Relaxed crystal structures

Hf48C12O12S (P1), no spin, relaxed in r2SCAN:
{"group": "P1", "cell": {"a": 11.164, "b": 10.467, "c": 11.252, "alpha": 89.93, "beta": 119.54, "gamma": 89.97}, "sites": [["Hf", "1a", 0.997, 0.1198, 0.1675], ["Hf", "1a", 0.6756, 0.1143, 0.5167], ["Hf", "1a", 0.3405, 0.1161, 0.8488], ["Hf", "1a", 1.0055, 0.61, 0.1814], ["Hf", "1a", 0.6743, 0.6126, 0.516], ["Hf", "1a", 0.3406, 0.613, 0.8478], ["Hf", "1a", 0.8427, 0.3632, 1.0124], ["Hf", "1a", 0.5138, 0.3652, 0.3477], ["Hf", "1a", 0.1786, 0.3644, 0.6832], ["Hf", "1a", 0.8411, 0.8627, 1.0106], ["Hf", "1a", 0.5117, 0.8635, 0.3465], ["Hf", "1a", 0.1773, 0.8639, 0.6824], ["Hf", "1a", 0.0103, 0.371, 0.8477], ["Hf", "1a", 0.6779, 0.3735, 0.1802], ["Hf", "1a", 0.3459, 0.3727, 0.5141], ["Hf", "1a", 0.0079, 0.8681, 0.8432], ["Hf", "1a", 0.6802, 0.8713, 0.1807], ["Hf", "1a", 0.3524, 0.8628, 0.5294], ["Hf", "1a", 0.1757, 0.1199, 0.0135], ["Hf", "1a", 0.8393, 0.1222, 0.3495], ["Hf", "1a", 0.51, 0.1213, 0.6844], ["Hf", "1a", 0.1732, 0.6186, 0.0134], ["Hf", "1a", 0.8383, 0.6209, 0.3485], ["Hf", "1a", 0.5077, 0.6209, 0.6823], ["Hf", "1a", 0.0109, 0.3596, 0.347], ["Hf", "1a", 0.6791, 0.3595, 0.6803], ["Hf", "1a", 0.3454, 0.3608, 1.0126], ["Hf", "1a", 0.0037, 0.8501, 0.3481], ["Hf", "1a", 0.6771, 0.8586, 0.6797], ["Hf", "1a", 0.3429, 0.8587, 1.0115], ["Hf", "1a", 0.8395, 0.1091, 0.848], ["Hf", "1a", 0.5103, 0.1132, 0.1824], ["Hf", "1a", 0.1777, 0.1167, 0.5297], ["Hf", "1a", 0.8405, 0.609, 0.8496], ["Hf", "1a", 0.5074, 0.611, 0.182], ["Hf", "1a", 0.1733, 0.6076, 0.5165], ["Hf", "1a", 1.0065, 0.1262, 0.6837], ["Hf", "1a", 0.6736, 0.1263, 0.0155], ["Hf", "1a", 0.3508, 0.1312, 0.3475], ["Hf", "1a", 1.0068, 0.6246, 0.6828], ["Hf", "1a", 0.6723, 0.6249, 0.0147], ["Hf", "1a", 0.3402, 0.6235, 0.3496], ["Hf", "1a", 0.1775, 0.3741, 0.1795], ["Hf", "1a", 0.8453, 0.3762, 0.5138], ["Hf", "1a", 0.5106, 0.3754, 0.8459], ["Hf", "1a", 0.1736, 0.8663, 0.1669], ["Hf", "1a", 0.8431, 0.876, 0.5123], ["Hf", "1a", 0.5115, 0.875, 0.848], ["C", "1a", 0.0105, -0.0096, 0.012], ["C", "1a", 0.6729, -0.0072, 0.3459], ["C", "1a", 0.3437, -0.0069, 0.6851], ["C", "1a", 0.0086, 0.4911, 0.0148], ["C", "1a", 0.6759, 0.4931, 0.3478], ["C", "1a", 0.3426, 0.4923, 0.681], ["C", "1a", 0.8405, 0.2441, 0.1832], ["C", "1a", 0.5105, 0.2435, 0.517], ["C", "1a", 0.1746, 0.2425, 0.8493], ["C", "1a", 0.8418, 0.7407, 0.178], ["C", "1a", 0.5104, 0.7407, 0.5121], ["C", "1a", 0.1765, 0.7414, 0.8469], ["S", "1a", 0.1765, -0.0078, 0.3483], ["O", "1a", 0.3432, -0.0102, 0.1797], ["O", "1a", 0.8417, -0.008, 0.6802], ["O", "1a", 0.5086, -0.007, 0.0177], ["O", "1a", 0.175, 0.4912, 0.3475], ["O", "1a", 0.8427, 0.4921, 0.6816], ["O", "1a", 0.5097, 0.493, 0.0147], ["O", "1a", 0.3433, 0.2458, 0.1794], ["O", "1a", 0.0072, 0.2444, 0.514], ["O", "1a", 0.6747, 0.2422, 0.8469], ["O", "1a", 0.3438, 0.737, 0.1813], ["O", "1a", 0.0083, 0.7407, 0.5168], ["O", "1a", 0.6765, 0.7422, 0.8489]]}

Hf4CO (P21/c), relaxed in PBEsol:
{"group": "P2_1/c", "cell": {"a": 6.38, "b": 5.21, "c": 6.358, "beta": 119.03}, "sites": [["Hf", "4e", 0.1632, 0.2369, 0.3394], ["Hf", "4e", 0.3359, 0.7318, 0.6605], ["C", "2a", 0, 0, 0], ["O", "2d", 0.5, 0, 0.5]]}
